Relaxed point defects in NbLiCs6S12Ga4 (C2)

Each is one defect in a periodic cell, named by the atoms that it adds and removes. Nearby atoms may have rearranged, and its site needn't be the most stable one. Unless it was free, the lattice is the bulk crystal's, which may come from another functional.

One S vacancy (Cs12Ga8Li2Nb2S23, charge +2), relaxed in r2SCAN:
47
Lattice="-4.5818 0 10.9551 -9.0099 6.1851 -5.479 -9.0099 -6.1851 -5.479" pbc="T T T"
Cs -15.544 1.912 -8.114
S -13.335 -1.266 -7.33
Cs -16.68 -1.798 -5.421
Ga -13.074 -0.322 -5.357
Nb -8.998 6.15 -5.448
S -10.705 -4.842 -4.786
S -14.346 1.31 -4.65
S -12.051 -1.092 -3.599
S -8.337 4.97 -3.603
Ga -6.438 0.108 -2.788
Li -10.162 -6.03 -2.723
Ga -13.775 0.213 -2.664
Cs -17.765 1.867 -2.659
Cs -10.018 1.97 -2.603
S -15.462 -1.08 -1.861
S -8.15 -1.128 -1.9
S -11.972 4.988 -1.799
S -5.885 1.338 -0.933
S -13.262 1.398 -0.809
S -9.564 -4.857 -0.67
Cs -18.926 -1.869 -0.216
Nb -11.33 -6.138 0.004
Cs -11.173 -1.758 0.019
Ga -7.54 0.03 -0.027
Ga -14.941 0.108 -0.002
Cs -3.878 -1.534 0.058
S -13.047 -4.812 0.72
S -16.803 1.238 0.873
S -9.232 1.284 0.868
S -6.98 -1.195 1.827
S -10.682 4.97 1.798
S -14.449 -1.126 1.936
Ga -16.395 -0.263 2.392
Cs -12.26 1.895 2.645
Li -12.497 -6.087 2.74
Ga -8.67 0.063 2.72
Cs -4.973 1.839 2.713
S -10.395 -1.185 3.555
S -14.225 4.834 3.735
S -8.137 1.253 4.597
S -11.82 -4.953 4.784
Ga -9.862 -0.004 5.441
Cs -13.368 -1.869 5.494
Cs -6.125 -1.685 5.474
S -11.593 1.252 6.268
S -9.342 -1.203 7.318
Cs -7.188 1.66 8.12

One S vacancy (Cs12Ga8Li2Nb2S23, charge -2), relaxed in r2SCAN:
47
Lattice="-4.5818 0 10.9551 -9.0099 6.1851 -5.479 -9.0099 -6.1851 -5.479" pbc="T T T"
Cs -15.136 1.767 -8.236
S -13.015 -0.919 -7.258
Cs -9.384 -1.681 -5.563
Cs -16.111 -1.638 -5.615
Ga -12.285 0.47 -5.367
S -10.846 -4.964 -4.811
S -14.548 1.324 -4.553
S -8.348 4.964 -3.67
S -12.234 -1.309 -3.404
Li -10.184 -6.086 -2.75
Ga -13.933 0.03 -2.8
Cs -17.589 1.81 -2.82
Ga -6.419 0.034 -2.728
Cs -10.271 1.74 -2.536
S -15.687 -1.231 -1.969
S -8.073 -1.252 -1.823
S -11.981 4.905 -1.835
S -5.821 1.219 -0.863
S -13.432 1.264 -0.895
S -9.63 -4.882 -0.727
Ga -15.166 -0.033 -0.053
Cs -11.432 -1.776 0.009
Ga -7.533 -0.021 0.023
Nb -0.035 -0.016 -0.011
Nb -11.331 6.135 -0.018
Cs -3.861 -1.874 0.08
Cs -18.69 -1.72 0.112
S -16.947 1.229 0.527
S -13.1 -4.977 0.699
S -9.208 1.276 0.88
S -14.467 -1.242 1.706
S -10.659 4.883 1.769
S -6.961 -1.147 1.928
Cs -12.417 1.749 2.595
Li -12.464 -6.15 2.728
Cs -4.993 1.893 2.724
Ga -8.699 0.083 2.762
Ga -15.898 0.646 2.845
S -10.392 -1.202 3.607
S -14.226 4.842 3.705
S -8.178 1.263 4.649
S -11.966 -4.825 4.725
Cs -6.197 -1.905 5.519
Ga -9.879 -0.022 5.49
S -11.611 1.198 6.355
S -9.253 -1.165 7.373
Cs -7.272 2.049 8.156

One S vacancy (Cs12Ga8Li2Nb2S23, charge -1, atomic moments summing to 0.6 μB), loosely relaxed in r2SCAN:
47
Lattice="-4.5818 0 10.9551 -9.0099 6.1851 -5.479 -9.0099 -6.1851 -5.479" pbc="T T T"
Cs -15.255 1.775 -8.197
S -13.302 -1.166 -7.398
Ga -12.409 0.157 -5.563
Cs -9.154 -1.758 -5.494
Cs -16.293 -1.666 -5.548
Nb -9.046 6.151 -5.488
S -10.814 -4.932 -4.817
S -14.361 1.279 -4.644
S -8.383 4.944 -3.664
S -12.156 -1.249 -3.513
Ga -13.842 0.069 -2.79
Cs -17.554 1.814 -2.751
Li -10.173 -6.051 -2.743
Ga -6.438 0.042 -2.732
Cs -10.228 1.794 -2.618
S -15.576 -1.177 -1.912
S -8.095 -1.25 -1.827
S -11.958 4.943 -1.817
S -5.87 1.246 -0.87
S -13.369 1.302 -0.89
S -9.6 -4.845 -0.711
Cs -3.885 -1.775 0.041
Cs -11.42 -1.746 0.005
Ga -15.086 0.037 -0.007
Ga -7.552 -0.024 0.022
Cs -18.721 -1.695 0.069
S -13.082 -4.922 0.703
S -16.839 1.282 0.701
S -9.245 1.255 0.876
S -10.64 4.93 1.78
S -6.965 -1.153 1.925
S -14.493 -1.103 1.868
Cs -12.432 1.804 2.637
Li -12.47 -6.132 2.728
Cs -4.934 1.91 2.675
Ga -8.707 0.075 2.759
Ga -16.151 0.364 2.89
S -10.394 -1.218 3.608
S -14.246 4.844 3.692
S -8.193 1.274 4.635
S -11.925 -4.877 4.75
Cs -6.162 -1.799 5.494
Ga -9.884 -0.021 5.486
Nb -2.304 -0.002 5.471
S -11.624 1.2 6.341
S -9.279 -1.172 7.368
Cs -7.254 1.977 8.134

One Cs vacancy (Cs11Ga8Li2Nb2S24, charge -1), loosely relaxed in r2SCAN:
47
Lattice="-4.5818 0 10.9551 -9.0099 6.1851 -5.479 -9.0099 -6.1851 -5.479" pbc="T T T"
Cs -15.275 1.849 -8.176
S -13.39 -1.246 -7.431
S -11.151 1.202 -6.395
Cs -16.643 -1.913 -5.721
Ga -12.85 -0.07 -5.535
Cs -9.088 -1.566 -5.264
S -10.767 -4.778 -4.781
S -14.584 1.17 -4.698
S -12.348 -1.287 -3.674
S -8.312 5.107 -3.698
Ga -13.996 0.037 -2.802
Li -10.152 -5.98 -2.746
Ga -6.312 0.037 -2.693
Cs -17.647 1.849 -2.713
S -15.714 -1.21 -1.922
S -7.959 -1.287 -1.82
S -11.994 5.093 -1.79
S -13.455 1.25 -0.942
S -5.726 1.174 -0.798
S -9.551 -4.78 -0.713
Cs -11.223 -1.567 -0.225
Cs -18.819 -1.771 -0.08
Ga -15.12 -0.026 -0.057
Nb -11.321 -6.043 -0.004
Ga -7.457 -0.068 0.04
Cs -3.663 -1.916 0.235
S -13.025 -4.697 0.715
S -16.83 1.229 0.82
S -9.155 1.206 0.898
S -14.532 -1.192 1.823
S -10.71 5.017 1.777
S -6.916 -1.243 1.937
Li -12.446 -5.942 2.735
Ga -16.26 0.03 2.687
Cs -12.444 1.786 2.728
Cs -5.028 1.848 2.681
Ga -8.628 0.034 2.772
S -10.357 -1.188 3.634
S -14.176 5.01 3.688
S -8.062 1.233 4.64
S -11.878 -4.696 4.757
Nb -13.583 -6.043 5.466
Cs -6.076 -1.771 5.539
Ga -9.772 -0.024 5.515
S -11.437 1.251 6.402
S -9.178 -1.209 7.38
Cs -7.241 1.847 8.172

One Ga vacancy (Cs12Ga7Li2Nb2S24, charge -3), relaxed in r2SCAN:
47
Lattice="-4.5818 0 10.9551 -9.0099 6.1851 -5.479 -9.0099 -6.1851 -5.479" pbc="T T T"
Cs -15.234 1.806 -8.178
S -13.359 -1.184 -7.356
S -11.076 1.285 -6.299
Cs -16.448 -1.698 -5.586
Ga -12.772 -0.003 -5.489
Cs -9.079 -1.672 -5.382
S -10.755 -4.88 -4.802
S -14.488 1.265 -4.681
S -8.363 4.967 -3.681
S -12.182 -1.179 -3.62
Cs -10.259 1.784 -2.758
Li -10.12 -5.984 -2.734
Ga -6.384 0.106 -2.727
Ga -13.989 0.064 -2.646
Cs -17.4 1.715 -2.546
S -15.65 -1.353 -2.259
S -8.085 -1.17 -1.873
S -11.916 5.024 -1.855
S -13.224 1.432 -1.085
S -5.831 1.242 -0.821
S -9.642 -4.734 -0.685
Cs -18.29 -1.623 -0.085
Nb -11.335 -6.123 -0.023
Cs -3.82 -1.852 0.022
Ga -7.554 -0.022 0.018
Cs -11.852 -1.62 0.051
S -13.148 -4.923 0.68
S -9.243 1.234 0.902
S -16.894 1.406 1.042
S -10.685 4.954 1.749
S -6.955 -1.203 1.885
S -14.467 -1.348 2.251
Cs -12.718 1.7 2.491
Ga -16.137 0.063 2.626
Cs -4.946 1.913 2.614
Li -12.457 -6.066 2.72
Ga -8.665 0.044 2.764
S -10.352 -1.209 3.65
S -14.232 4.934 3.671
S -8.041 1.187 4.643
S -11.862 -4.85 4.75
Nb -13.579 -6.174 5.461
Cs -6.098 -1.97 5.471
Ga -9.797 0.003 5.507
S -11.457 1.323 6.359
S -9.244 -1.145 7.408
Cs -7.243 1.926 8.185

One Ga vacancy (Cs12Ga7Li2Nb2S24, charge -2, atomic moments summing to 0.6 μB), loosely relaxed in r2SCAN:
47
Lattice="-4.5818 0 10.9551 -9.0099 6.1851 -5.479 -9.0099 -6.1851 -5.479" pbc="T T T"
Cs -15.094 1.84 -8.24
S -13.281 -1.093 -7.406
S -11.056 1.315 -6.29
Cs -16.488 -1.715 -5.72
Ga -12.772 0.063 -5.479
Cs -9.032 -1.7 -5.257
S -10.707 -4.865 -4.785
S -14.508 1.302 -4.676
S -8.354 4.942 -3.677
S -12.262 -1.083 -3.549
Li -10.123 -6.015 -2.737
Ga -14.207 -0.026 -2.709
Ga -6.379 0.096 -2.735
Cs -10.369 1.796 -2.673
Cs -17.462 1.759 -2.638
S -15.843 -1.458 -2.424
S -8.058 -1.21 -1.884
S -11.923 4.968 -1.845
S -13.832 1.306 -0.908
S -5.85 1.25 -0.835
S -9.657 -4.749 -0.703
Cs -18.34 -1.613 -0.092
Nb -11.334 -6.144 -0.025
Cs -3.8 -1.774 0.033
Nb -22.543 0.019 0.001
Ga -7.571 -0.03 -0.003
Cs -11.835 -1.649 0.062
S -13.141 -4.929 0.668
S -9.322 1.179 0.838
S -16.312 1.291 0.9
S -10.679 4.964 1.754
S -6.963 -1.172 1.879
S -14.285 -1.456 2.416
Cs -12.655 1.748 2.622
Cs -4.938 1.911 2.602
Li -12.429 -6.034 2.729
Ga -15.926 -0.031 2.706
Ga -8.704 0.05 2.735
S -10.352 -1.227 3.654
S -14.206 4.969 3.681
S -8.108 1.257 4.588
S -11.78 -4.869 4.786
Cs -6.127 -1.741 5.466
Ga -9.808 0.022 5.486
S -11.474 1.316 6.364
S -9.215 -1.133 7.383
Cs -7.231 1.929 8.208

One Nb vacancy (Cs12Ga8Li2NbS24, charge -5), relaxed in r2SCAN:
47
Lattice="-4.5818 0 10.9551 -9.0099 6.1851 -5.479 -9.0099 -6.1851 -5.479" pbc="T T T"
Cs -15.723 1.555 -8.529
S -13.264 -1.221 -7.229
S -10.903 1.104 -6.223
Cs -9.022 -2.121 -5.465
Cs -16.443 -1.681 -5.498
Ga -12.694 -0.018 -5.374
Cs -11.688 4.554 -5.408
S -11.064 -4.599 -4.577
S -14.357 1.353 -4.575
S -12.238 -1.143 -3.439
S -8.478 4.68 -3.087
Li -10.083 -5.98 -2.964
Ga -6.455 0.01 -2.84
Ga -13.934 0.159 -2.68
Cs -10.152 1.923 -2.633
Cs -17.788 1.823 -2.545
S -8.133 -1.239 -1.89
S -15.65 -1.111 -1.848
S -12.053 5.008 -1.744
S -5.844 1.221 -1.01
S -13.419 1.314 -0.771
S -9.585 -4.74 -0.68
Ga -7.5 -0.013 -0.07
Nb -11.299 -6.097 -0.002
Cs -11.303 -1.756 0.002
Ga -15.108 -0.009 0.069
S -13.025 -4.748 0.667
S -9.19 1.31 0.768
S -16.763 1.226 1.014
S -10.552 5.007 1.742
S -6.96 -1.115 1.848
S -14.471 -1.234 1.888
Cs -4.83 1.824 2.549
Cs -12.448 1.917 2.623
Ga -8.676 0.157 2.679
Ga -16.149 0.011 2.841
Li -12.526 -5.979 2.951
S -14.124 4.674 3.087
S -10.37 -1.144 3.443
S -11.562 -4.592 4.57
S -8.254 1.358 4.57
Ga -9.911 -0.015 5.375
Cs -10.946 4.551 5.387
Cs -6.164 -1.678 5.496
S -11.706 1.1 6.224
S -9.335 -1.215 7.23
Cs -6.867 1.563 8.525

One Nb vacancy (Cs12Ga8Li2NbS24, charge -4, atomic moments summing to 0.6 μB), relaxed in r2SCAN:
47
Lattice="-4.5818 0 10.9551 -9.0099 6.1851 -5.479 -9.0099 -6.1851 -5.479" pbc="T T T"
Cs -15.834 1.6 -8.468
Li -18.944 0.083 -8.288
S -13.263 -1.265 -7.239
S -10.99 1.187 -6.323
Cs -9.011 -1.715 -5.477
Cs -16.423 -1.725 -5.412
Ga -12.722 0.015 -5.431
Cs -11.553 4.55 -5.397
S -10.387 -4.616 -4.618
S -14.392 1.34 -4.602
S -12.206 -1.117 -3.496
S -8.418 4.576 -3
Ga -6.394 0.013 -2.784
Ga -13.957 0.139 -2.723
Cs -10.192 1.882 -2.572
Cs -18.11 1.792 -2.364
S -15.644 -1.162 -1.894
S -8.115 -1.196 -1.863
S -11.995 5.063 -1.788
S -5.733 1.157 -0.916
S -13.459 1.304 -0.816
S -9.583 -4.703 -0.629
Nb -11.306 -6.06 -0.001
Cs -11.305 -1.694 0.001
Ga -15.149 -0.03 0.014
Ga -7.462 -0.029 -0.017
S -13.033 -4.708 0.625
S -9.152 1.304 0.812
S -16.878 1.153 0.915
S -10.609 5.067 1.786
S -14.49 -1.196 1.859
S -6.965 -1.16 1.891
Cs -4.501 1.792 2.366
Cs -12.412 1.883 2.56
Ga -8.651 0.142 2.72
Ga -16.213 0.01 2.782
S -14.189 4.569 2.995
S -10.4 -1.114 3.497
S -12.226 -4.618 4.616
S -8.216 1.347 4.598
Cs -6.187 -1.723 5.409
Ga -9.883 0.021 5.43
Cs -11.058 4.547 5.39
S -11.62 1.188 6.32
S -9.339 -1.257 7.24
Li -3.666 0.079 8.287
Cs -6.773 1.604 8.466

One interstitial S atom (Cs12Ga8Li2Nb2S25, charge -2), relaxed in r2SCAN:
49
Lattice="-4.5818 0 10.9551 -9.0099 6.1851 -5.479 -9.0099 -6.1851 -5.479" pbc="T T T"
Cs -15.408 1.746 -8.005
S -13.353 -1.256 -7.342
S -11.101 1.208 -6.328
Nb -9.011 -6.019 -5.474
Cs -9.012 -1.654 -5.482
Ga -12.782 -0.09 -5.462
Cs -16.786 -1.921 -5.25
S -10.761 -4.666 -4.916
S -14.443 1.184 -4.547
S -8.433 5.081 -3.662
S -12.227 -1.308 -3.609
S -19.465 -0.622 -3.228
Li -10.195 -5.751 -2.76
Ga -6.387 0.002 -2.76
Cs -10.353 2.026 -2.785
Ga -13.934 -0.085 -2.709
Cs -17.49 1.878 -2.656
S -8.084 -1.292 -1.926
S -15.688 -1.285 -1.845
S -5.868 1.189 -0.882
S -13.333 1.023 -0.824
S -9.474 -5.02 -0.638
Cs -11.305 -1.967 -0.001
Cs -18.861 -1.683 -0.011
Cs -3.741 -1.684 0.02
Ga -15.075 -0.134 0.036
Ga -7.529 -0.143 -0.031
S -11.29 3.596 -0.022
Nb -11.301 5.989 -0.002
S -13.131 -5.023 0.643
S -9.271 1.016 0.828
S -16.735 1.196 0.89
S -6.925 -1.298 1.85
S -14.517 -1.288 1.928
Ga -8.675 -0.09 2.714
Cs -5.14 1.89 2.663
Li -12.41 -5.751 2.763
Ga -16.216 0.002 2.764
Cs -12.212 2.067 2.771
S -3.154 -0.597 3.229
S -10.383 -1.309 3.616
S -14.173 5.082 3.67
S -8.169 1.186 4.549
S -11.844 -4.665 4.918
Cs -5.815 -1.918 5.25
Ga -9.826 -0.09 5.467
S -11.507 1.209 6.334
S -9.25 -1.253 7.346
Cs -7.195 1.748 8.007

One interstitial S atom (Cs12Ga8Li2Nb2S25, charge -1, atomic moments summing to 0.6 μB), relaxed in r2SCAN:
49
Lattice="-4.5818 0 10.9551 -9.0099 6.1851 -5.479 -9.0099 -6.1851 -5.479" pbc="T T T"
Cs -15.398 1.782 -8.069
S -13.336 -1.247 -7.349
S -11.107 1.232 -6.328
Nb -9.018 -6.107 -5.459
Cs -9.019 -1.711 -5.481
Ga -12.789 -0.069 -5.469
Cs -16.66 -1.829 -5.405
S -10.773 -4.785 -4.841
S -14.5 1.168 -4.589
S -12.215 -1.264 -3.605
S -8.424 4.999 -3.649
S -19.452 -0.793 -3.305
Li -10.2 -5.921 -2.758
Ga -6.389 0.034 -2.756
Cs -10.173 1.833 -2.789
Ga -13.948 -0.051 -2.732
Cs -17.545 1.883 -2.638
S -8.113 -1.221 -1.911
S -15.655 -1.298 -1.848
S -13.382 1.12 -0.87
S -5.85 1.215 -0.877
S -9.531 -4.924 -0.679
S -11.315 3.73 -0.194
Cs -11.31 -1.852 0.005
Cs -18.826 -1.751 -0.017
Cs -3.782 -1.757 0.04
Ga -15.079 -0.102 0.016
Ga -7.537 -0.074 -0.018
Nb -11.272 6.113 0.067
S -13.077 -4.946 0.701
S -9.242 1.149 0.869
S -16.758 1.202 0.877
S -6.958 -1.263 1.848
S -14.489 -1.227 1.919
Ga -8.67 -0.023 2.732
Cs -12.36 1.946 2.661
Cs -5.028 1.858 2.665
Li -12.403 -5.869 2.808
Ga -16.215 0.027 2.757
S -3.152 -0.841 3.375
S -10.398 -1.245 3.599
S -14.174 5.013 3.671
S -8.113 1.183 4.595
S -11.862 -4.752 4.9
Cs -5.945 -1.82 5.394
Ga -9.821 -0.063 5.469
S -11.505 1.235 6.327
S -9.268 -1.241 7.351
Cs -7.203 1.781 8.088

One interstitial Cs atom (Cs13Ga8Li2Nb2S24, charge +1), loosely relaxed in r2SCAN:
49
Lattice="-4.5818 0 10.9551 -9.0099 6.1851 -5.479 -9.0099 -6.1851 -5.479" pbc="T T T"
Cs -15.405 1.903 -8.203
S -13.407 -1.114 -7.339
S -11.173 1.375 -6.365
Cs -16.427 -1.719 -5.485
Ga -12.847 0.096 -5.492
Cs -9.192 -1.348 -5.134
S -10.361 -4.684 -4.901
S -14.538 1.348 -4.607
S -12.267 -1.096 -3.62
S -8.34 4.975 -3.448
Cs -17.551 1.764 -2.81
Li -10.155 -5.875 -2.75
Ga -13.966 0.159 -2.743
Ga -6.344 0.157 -2.743
Cs -10.158 2.051 -2.728
S -11.977 4.991 -2.041
S -15.637 -1.145 -1.89
S -8.047 -1.093 -1.863
S -13.424 1.343 -0.867
S -5.773 1.35 -0.881
S -20.485 0.7 -0.746
S -9.928 -4.687 -0.605
Cs -11.127 -1.366 -0.334
Nb -11.45 6.039 -0.089
Cs -3.878 -1.721 -0.005
Ga -15.156 0.098 -0.038
Ga -7.461 0.096 0.007
Cs -18.554 -1.91 0.168
S -16.894 1.316 0.816
S -9.136 1.373 0.884
S -10.616 4.693 1.549
S -14.676 -1.08 1.85
S -6.896 -1.116 1.85
Ga -16.347 0.201 2.727
Ga -8.541 0.191 2.742
Cs -12.441 1.782 2.737
Cs -4.913 1.908 2.715
Li -12.441 5.696 2.731
Cs -12.461 -3.148 2.768
S -10.209 -1.094 3.616
S -14.273 4.698 3.907
S -7.995 1.304 4.654
Cs -6.324 -1.905 5.304
Ga -9.736 0.085 5.506
Nb -13.425 6.032 5.553
S -4.383 0.722 6.214
S -11.462 1.339 6.333
S -9.257 -1.152 7.362
Cs -7.344 1.761 8.279

One interstitial Ga atom (Cs12Ga9Li2Nb2S24, charge +3), loosely relaxed in r2SCAN:
49
Lattice="-4.5818 0 10.9551 -9.0099 6.1851 -5.479 -9.0099 -6.1851 -5.479" pbc="T T T"
Cs -15.188 1.719 -8.175
S -13.295 -1.338 -7.381
S -11.087 1.163 -6.353
Cs -16.338 -1.961 -5.566
Ga -12.782 -0.134 -5.507
Cs -9.197 -1.682 -5.193
S -10.884 -5.011 -4.822
S -14.518 1.073 -4.644
S -8.33 5.015 -3.809
S -12.258 -1.375 -3.658
Ga -13.931 -0.096 -2.768
Ga -6.412 -0.092 -2.782
Cs -10.166 1.746 -2.772
Li -10.17 -6.112 -2.734
Cs -17.393 1.726 -2.665
S -15.595 -1.382 -1.862
S -8.084 -1.373 -1.89
S -11.98 4.989 -1.65
S -13.355 1.124 -0.917
S -5.83 1.078 -0.905
S -9.498 -4.949 -0.669
Cs -11.161 -1.679 -0.348
Cs -18.646 -1.984 0.017
Cs -4.01 -1.966 0.017
Ga -14.983 -0.197 -0.013
Ga -7.558 -0.137 -0.039
Nb -0.097 0.031 -0.048
Nb -11.243 -6.135 0.052
S -9.253 1.157 0.811
S -12.956 -4.739 0.944
S -16.685 1.037 0.866
S -7.034 -1.337 1.836
S -14.416 -1.392 1.91
S -10.725 4.991 1.984
Cs -5.14 1.713 2.638
Ga -12.473 -6.108 2.731
Li -12.458 -2.71 2.721
Ga -8.763 -0.097 2.65
Cs -12.442 1.639 2.688
Ga -16.15 -0.091 2.762
S -10.497 -1.402 3.503
S -14.173 4.95 3.499
S -12.025 -4.715 4.513
S -8.23 1.032 4.545
Cs -6.267 -1.972 5.415
Ga -9.935 -0.199 5.421
S -11.569 1.118 6.316
S -9.322 -1.375 7.276
Cs -7.514 1.716 8.105

One interstitial Ga atom (Cs12Ga9Li2Nb2S24, charge +1), relaxed in r2SCAN:
49
Lattice="-4.5818 0 10.9551 -9.0099 6.1851 -5.479 -9.0099 -6.1851 -5.479" pbc="T T T"
Cs -15.356 1.834 -8.207
S -13.374 -1.23 -7.391
S -11.182 1.249 -6.344
Cs -16.448 -1.742 -5.607
Ga -12.865 -0.044 -5.506
Nb -9.065 6.147 -5.487
Cs -9.085 -1.807 -5.421
S -10.819 -4.969 -4.727
S -14.582 1.222 -4.674
S -8.393 4.869 -3.711
S -12.303 -1.209 -3.623
Cs -10.123 1.687 -2.944
Ga -14.032 0.049 -2.796
Li -10.075 -6.092 -2.715
Ga -6.367 0.047 -2.712
Cs -17.606 1.947 -2.623
S -15.723 -1.197 -1.898
S -8.082 -1.188 -1.833
S -11.774 4.844 -1.513
S -13.498 1.296 -0.96
S -5.765 1.233 -0.854
S -9.519 -4.664 -0.769
Nb -11.237 -5.885 0.036
Cs -18.794 -1.753 -0.012
Cs -3.882 -1.808 0.006
Cs -11.32 -1.542 -0.006
Ga -15.138 -0.007 -0.027
Ga -7.477 0.006 0.013
Ga -11.388 3.195 0.345
S -13.044 -4.679 0.679
S -16.827 1.26 0.858
S -9.141 1.349 0.868
S -10.642 5.127 1.804
S -14.543 -1.173 1.853
S -6.972 -1.145 1.92
Li -12.561 -5.965 2.727
Ga -16.268 0.058 2.715
Cs -5.024 1.894 2.667
Ga -8.68 0.12 2.769
Cs -12.689 1.672 3.195
S -10.408 -1.135 3.583
S -14.268 4.939 3.624
S -8.134 1.279 4.65
S -11.937 -4.867 4.783
Cs -6.186 -1.715 5.542
Ga -9.838 -0.006 5.492
S -11.515 1.262 6.398
S -9.28 -1.227 7.339
Cs -7.277 1.846 8.177

One interstitial Ga atom (Cs12Ga9Li2Nb2S24, charge +2, atomic moments summing to 0.8 μB), relaxed in r2SCAN:
49
Lattice="-4.5818 0 10.9551 -9.0099 6.1851 -5.479 -9.0099 -6.1851 -5.479" pbc="T T T"
Cs -15.241 1.706 -8.174
S -13.286 -1.347 -7.364
S -11.081 1.152 -6.335
Cs -16.387 -1.932 -5.569
Ga -12.783 -0.134 -5.492
Nb -20.212 0.038 -5.527
Cs -9.207 -1.725 -5.187
S -10.934 -4.968 -4.758
S -14.507 1.086 -4.624
S -8.343 4.983 -3.735
S -12.254 -1.36 -3.637
Ga -6.411 -0.088 -2.794
Cs -10.167 1.807 -2.769
Li -10.171 -6.117 -2.746
Ga -13.932 -0.09 -2.749
Cs -17.456 1.706 -2.689
S -8.087 -1.359 -1.903
S -15.593 -1.384 -1.845
S -11.984 4.967 -1.754
S -13.343 1.109 -0.891
S -5.838 1.091 -0.92
S -9.427 -4.951 -0.742
Cs -11.143 -1.724 -0.348
Cs -18.733 -1.95 -0.002
Cs -3.958 -1.934 0.027
Ga -14.977 -0.209 0.007
Ga -7.557 -0.134 -0.049
Nb -0.136 0.036 0.033
S -9.259 1.151 0.797
S -12.892 -4.744 0.913
S -16.676 1.036 0.881
S -7.044 -1.342 1.824
S -14.402 -1.388 1.933
S -10.745 5.013 1.944
Ga -8.77 -0.098 2.64
Cs -5.096 1.704 2.64
Ga -12.467 -6.094 2.729
Li -12.459 -2.818 2.717
Cs -12.453 1.687 2.706
Ga -16.146 -0.097 2.775
S -10.51 -1.394 3.483
S -14.17 4.995 3.522
S -12.057 -4.728 4.535
S -8.242 1.034 4.535
Cs -6.185 -1.943 5.437
Ga -9.941 -0.21 5.407
S -11.581 1.105 6.299
S -9.327 -1.38 7.264
Cs -7.452 1.699 8.125

One interstitial Nb atom (Cs12Ga8Li2Nb3S24, charge +5), loosely relaxed in r2SCAN:
49
Lattice="-4.5818 0 10.9551 -9.0099 6.1851 -5.479 -9.0099 -6.1851 -5.479" pbc="T T T"
Cs -15.227 1.737 -8.101
S -13.273 -1.276 -7.286
S -11.113 1.243 -6.124
Nb -9.296 -5.947 -5.603
Cs -16.342 -1.902 -5.475
Ga -12.832 -0.108 -5.339
Cs -9.37 -1.553 -4.92
S -11.098 -4.905 -4.808
S -14.509 1.116 -4.438
S -8.36 5.263 -3.923
S -12.368 -1.449 -3.579
Ga -6.391 -0.111 -2.87
Li -10.151 -5.889 -2.744
Cs -10.171 2.159 -2.738
Ga -13.918 -0.116 -2.614
Cs -17.335 1.752 -2.615
S -7.935 -1.449 -1.903
S -15.543 -1.413 -1.58
S -11.943 5.264 -1.566
S -5.797 1.118 -1.046
S -13.248 1.123 -0.771
S -9.205 -4.906 -0.678
Cs -10.936 -1.55 -0.567
Ga -7.474 -0.105 -0.145
Cs -3.967 -1.901 -0.027
Cs -18.786 -1.835 0.04
Nb -11.009 -5.948 0.116
Ga -14.937 -0.058 0.061
S -9.195 1.247 0.639
S -12.592 -4.234 0.927
S -16.516 1.15 1.067
S -7.032 -1.271 1.803
S -10.534 5.155 1.925
S -14.25 -1.403 2.303
Ga -8.609 0.14 2.457
Cs -5.075 1.737 2.612
Li -12.443 -5.999 2.734
Nb -12.451 -2.733 2.739
Cs -12.447 2.038 2.74
Ga -16.277 0.134 3.014
S -10.642 -1.405 3.168
S -14.35 5.15 3.544
S -8.379 1.155 4.403
S -12.292 -4.236 4.542
Cs -6.101 -1.838 5.428
Ga -9.956 -0.054 5.41
S -11.644 1.127 6.243
S -9.346 -1.409 7.05
Cs -7.551 1.754 8.083

One interstitial Nb atom (Cs12Ga8Li2Nb3S24, charge +4, atomic moments summing to 0.8 μB), loosely relaxed in r2SCAN:
49
Lattice="-4.5818 0 10.9551 -9.0099 6.1851 -5.479 -9.0099 -6.1851 -5.479" pbc="T T T"
Cs -15.202 1.749 -8.118
S -13.272 -1.278 -7.288
S -11.106 1.227 -6.133
Nb -9.25 -5.926 -5.594
Cs -16.353 -1.885 -5.455
Ga -12.834 -0.099 -5.357
Cs -9.347 -1.586 -4.964
S -11.056 -4.866 -4.814
S -14.517 1.13 -4.463
S -8.349 5.273 -3.895
S -12.36 -1.427 -3.582
Ga -6.387 -0.083 -2.859
Li -10.152 -5.877 -2.743
Cs -10.167 2.121 -2.739
Ga -13.92 -0.086 -2.625
Cs -17.347 1.756 -2.599
S -7.943 -1.428 -1.902
S -15.537 -1.383 -1.607
S -11.954 5.273 -1.59
S -5.788 1.132 -1.021
S -13.231 1.135 -0.796
S -9.249 -4.867 -0.67
Cs -10.957 -1.586 -0.522
Ga -7.472 -0.096 -0.129
Cs -3.957 -1.884 -0.038
Cs -18.766 -1.835 0.029
Nb -11.056 -5.926 0.109
Ga -14.872 -0.103 0.102
S -9.202 1.229 0.645
S -12.714 -4.313 0.934
S -16.484 1.136 1.062
S -7.034 -1.275 1.803
S -10.547 5.156 1.899
S -14.264 -1.32 2.195
Ga -8.683 0.072 2.475
Cs -5.101 1.747 2.631
Li -12.446 -6.015 2.734
Nb -12.446 -2.741 2.736
Cs -12.446 2.015 2.741
Ga -16.208 0.07 2.993
S -10.624 -1.324 3.276
S -14.341 5.152 3.573
S -8.41 1.139 4.406
S -12.174 -4.314 4.534
Cs -6.122 -1.837 5.439
Ga -10.02 -0.101 5.368
S -11.661 1.137 6.268
S -9.351 -1.379 7.076
Cs -7.538 1.756 8.065
